Relaxed structures: Pm-3m NbIr3(111) on Pm-3m ZrRh3(111)

1 cell of NbIr3(111) on 1 of ZrRh3(111), with [01-1] along [10-1]; the film is strained by +0.9% and +0.9% in the plane and −0.2% along its normal. The learned potential PET-MAD placed the film on the substrate, for up to three pairs of terminations. DFT then relaxed up to 6 Å on each side of the interface, with the rest of the substrate held and the rest of the film rigid, and the same atoms of each slab alone.

The interface (18 Ir, 6 Nb, 18 Rh and 6 Zr atoms), relaxed in r2SCAN+rVV10:
48
Lattice="5.5464 0 0 -2.7732 4.8034 0 0 0 38.4" pbc="T T F"
Rh 0.003 1.613 6.906
Zr 2.776 1.602 6.928
Rh -1.376 3.999 6.903
Rh 1.379 4.001 6.903
Rh 1.391 0.806 9.104
Rh 4.155 0.804 9.106
Zr -0.004 3.205 9.108
Rh 2.773 3.197 9.105
Zr 0 0 11.366
Rh 2.773 0 11.366
Rh -1.387 2.402 11.366
Rh 1.387 2.402 11.366
Rh 0.001 1.602 13.62
Zr 2.775 1.601 13.626
Rh -1.385 4.002 13.618
Rh 1.385 4.001 13.62
Rh 1.393 0.8 15.883
Rh 4.161 0.798 15.881
Zr 0.001 3.201 15.871
Rh 2.775 3.195 15.883
Zr -2.772 4.801 18.086
Rh 2.778 0.011 18.17
Rh 1.403 2.39 18.17
Rh 4.152 2.39 18.17
Nb 2.775 1.599 20.333
Ir 0.005 1.613 20.419
Ir -1.369 3.991 20.414
Ir 1.377 3.99 20.419
Ir 1.393 0.796 22.63
Ir 4.163 0.797 22.627
Nb 0.003 3.199 22.6
Ir 2.778 3.196 22.63
Ir 2.778 0 24.864
Ir 1.392 2.397 24.864
Ir 4.161 2.394 24.864
Nb -2.769 4.799 24.857
Ir 0.005 1.597 27.091
Nb 2.779 1.595 27.092
Ir -1.38 3.998 27.092
Ir 1.393 3.996 27.091
Ir 1.39 0.791 29.342
Ir 4.17 0.792 29.341
Ir 2.778 3.201 29.34
Nb 0.003 3.195 29.388
Ir -1.344 2.414 31.504
Ir 1.361 2.417 31.505
Nb -2.765 4.8 31.516
Ir 0.01 4.757 31.506

The strained slab of Pm-3m NbIr3(111) alone (18 Ir and 6 Nb atoms), relaxed in r2SCAN+rVV10:
24
Lattice="5.5464 0 0 -2.7732 4.8034 0 0 0 25.6" pbc="T T F"
Ir -0.01 1.637 7.27
Nb 2.754 1.608 7.273
Ir -1.353 3.979 7.269
Ir 1.348 3.988 7.27
Ir 1.396 0.801 9.44
Ir 4.152 0.801 9.441
Nb 0.002 3.197 9.37
Ir 2.774 3.189 9.44
Ir 2.769 0.003 11.673
Nb 5.54 0 11.702
Ir 1.383 2.401 11.671
Ir 4.152 2.398 11.674
Ir -0.001 1.599 13.906
Nb 2.773 1.598 13.906
Ir -1.387 4 13.906
Ir 1.387 3.998 13.905
Ir 1.384 0.794 16.156
Ir 4.163 0.795 16.155
Nb -0.003 3.197 16.202
Ir 2.772 3.203 16.154
Ir -1.35 2.416 18.318
Ir 1.354 2.419 18.319
Nb -2.771 4.802 18.33
Ir 0.004 4.759 18.32
